Relaxed structures: Fm-3m Ir(111) on R-3m AgScO2(0001)

8 cells of Ir(111) on 6 of AgScO2(0001), with [10-1] along [1-100]; the film is strained by +2.2% and +2.2% in the plane and −0.9% along its normal. The learned potential PET-MAD placed the film on the substrate, for up to three pairs of terminations. DFT then relaxed up to 6 Å on each side of the interface, with the rest of the substrate held and the rest of the film rigid, and the same atoms of each slab alone.

The interface (Ag18Ir48O36Sc18), relaxed in r2SCAN+rVV10:
120
Lattice="-4.7991 -2.7708 0 4.7991 -8.3122 0 0 0 44.8" pbc="T T F"
Ag 0.099 -9.171 7.178
Ag -1.501 -6.401 7.178
Ag -3.1 -3.63 7.178
O 0.014 -11.069 8.572
O -1.586 -8.298 8.572
O -3.185 -5.528 8.572
O 1.587 -8.313 8.652
O -0.013 -5.542 8.652
O -1.613 -2.772 8.652
Sc 3.18 -7.393 9.585
Sc 1.581 -4.622 9.585
Sc -0.019 -1.852 9.585
Sc 1.617 -10.142 9.708
Sc 0.018 -7.371 9.708
Sc -1.582 -4.601 9.708
O -0.027 -9.247 10.673
O 3.223 -9.218 10.663
O -1.627 -6.477 10.673
O 1.623 -6.447 10.663
O -3.227 -3.706 10.673
O 0.023 -3.676 10.663
Ag 0 -9.236 12.726
Ag -1.6 -6.465 12.726
Ag 1.6 -6.465 12.726
Ag -3.199 -3.694 12.726
Ag 0 -3.694 12.726
Ag -1.6 -0.924 12.726
O 0 -9.236 14.792
O -1.6 -6.465 14.792
O 1.6 -6.465 14.792
O -3.199 -3.694 14.792
O 0 -3.694 14.792
O -1.6 -0.924 14.792
Sc 1.6 -8.312 15.821
Sc 0 -5.542 15.821
Sc 3.199 -5.542 15.821
Sc -1.6 -2.771 15.821
Sc 1.6 -2.771 15.821
Sc 0 0 15.821
O 0 -7.389 16.85
O 3.199 -7.389 16.85
O -1.6 -4.618 16.85
O 1.6 -4.618 16.85
O -3.199 -1.847 16.85
O 0 -1.847 16.85
Ag 0 -7.389 18.916
Ag 3.199 -7.389 18.916
Ag -1.6 -4.618 18.916
Ag 1.6 -4.618 18.916
Ag -3.199 -1.847 18.916
Ag 0 -1.847 18.916
O 1.576 -10.161 21.005
O -0.009 -7.405 20.984
O 3.219 -7.383 20.981
O -1.633 -4.619 20.974
O 1.603 -4.61 20.966
O -0.007 -1.829 20.983
Sc 1.6 -6.485 21.949
Sc -0.022 -3.673 21.942
Sc -1.59 -6.466 21.967
Sc -1.611 -0.943 22.043
Sc 0.019 -9.227 22.085
Sc -3.243 -3.669 22.062
O 1.642 -8.263 23.044
O -0.008 -5.501 23.032
O -1.599 -2.835 23.034
O 4.741 -8.292 23.069
O 3.152 -5.54 23.06
O 1.618 -2.801 23.053
Ag 3.189 -7.502 24.578
Ag 1.577 -4.635 24.55
Ag -1.637 -4.532 24.568
Ir -0.026 -10.159 26.766
Ir 2.344 -8.808 26.777
Ir -0.038 -7.404 26.761
Ir -2.425 -6.006 26.757
Ir 2.352 -6.025 26.762
Ir -0.017 -4.597 26.768
Ir -2.462 -3.212 26.77
Ir -0.048 -1.837 26.757
Ir 1.561 -10.172 28.908
Ir -0.836 -8.78 28.896
Ir 1.554 -7.404 28.9
Ir -0.83 -6.004 28.892
Ir -3.235 -4.629 28.895
Ir 1.568 -4.625 28.902
Ir -0.837 -3.238 28.9
Ir -0.833 -0.481 28.901
Ir 0.759 -8.779 31.091
Ir -1.631 -7.396 31.083
Ir 3.16 -7.394 31.071
Ir 0.762 -6.016 31.084
Ir -1.636 -4.624 31.074
Ir -4.041 -3.242 31.088
Ir 0.761 -3.234 31.08
Ir -1.634 -1.852 31.091
Ir -0.035 -10.171 33.284
Ir 2.364 -8.785 33.284
Ir -0.035 -7.4 33.284
Ir -2.435 -6.015 33.284
Ir 2.364 -6.015 33.284
Ir -0.035 -4.629 33.284
Ir -2.435 -3.244 33.284
Ir -0.035 -1.859 33.284
Ir 1.567 -10.171 35.466
Ir -0.833 -8.786 35.466
Ir 3.966 -8.786 35.466
Ir 1.566 -7.401 35.466
Ir -0.833 -6.015 35.466
Ir -3.233 -4.63 35.466
Ir 1.567 -4.63 35.466
Ir -0.833 -3.244 35.466
Ir 0.764 -8.788 37.594
Ir -1.635 -7.403 37.594
Ir 3.164 -7.403 37.594
Ir 0.764 -6.017 37.594
Ir -1.635 -4.632 37.594
Ir -4.035 -3.247 37.594
Ir 0.764 -3.247 37.594
Ir -1.635 -1.861 37.594

The strained slab of Fm-3m Ir(111) alone (Ir48), relaxed in r2SCAN+rVV10:
48
Lattice="-4.7991 -2.7708 0 4.7991 -8.3122 0 0 0 24" pbc="T T F"
Ir -0.046 -10.155 6.602
Ir 2.353 -8.77 6.602
Ir -0.046 -7.384 6.602
Ir -2.446 -5.999 6.602
Ir 2.353 -5.999 6.602
Ir -0.046 -4.614 6.602
Ir -2.446 -3.228 6.602
Ir -0.046 -1.843 6.602
Ir 1.56 -10.166 8.735
Ir -0.84 -8.781 8.735
Ir 3.959 -8.781 8.735
Ir 1.56 -7.396 8.735
Ir -0.84 -6.01 8.735
Ir -3.239 -4.625 8.735
Ir 1.56 -4.625 8.735
Ir -0.84 -3.24 8.735
Ir 0.756 -8.774 10.911
Ir -1.644 -7.388 10.911
Ir 3.155 -7.388 10.911
Ir 0.756 -6.003 10.911
Ir -1.644 -4.618 10.911
Ir -4.043 -3.232 10.911
Ir 0.756 -3.232 10.911
Ir -1.644 -1.847 10.911
Ir -0.042 -10.163 13.11
Ir 2.357 -8.777 13.11
Ir -0.042 -7.392 13.11
Ir -2.442 -6.007 13.11
Ir 2.357 -6.007 13.11
Ir -0.042 -4.621 13.11
Ir -2.442 -3.236 13.11
Ir -0.042 -1.851 13.11
Ir 1.56 -10.163 15.292
Ir -0.84 -8.778 15.292
Ir 3.959 -8.778 15.292
Ir 1.56 -7.393 15.292
Ir -0.84 -6.007 15.292
Ir -3.24 -4.622 15.292
Ir 1.56 -4.622 15.292
Ir -0.84 -3.237 15.292
Ir 0.757 -8.78 17.42
Ir -1.642 -7.395 17.42
Ir 3.157 -7.395 17.42
Ir 0.757 -6.01 17.42
Ir -1.642 -4.624 17.42
Ir -4.042 -3.239 17.42
Ir 0.757 -3.239 17.42
Ir -1.642 -1.853 17.42
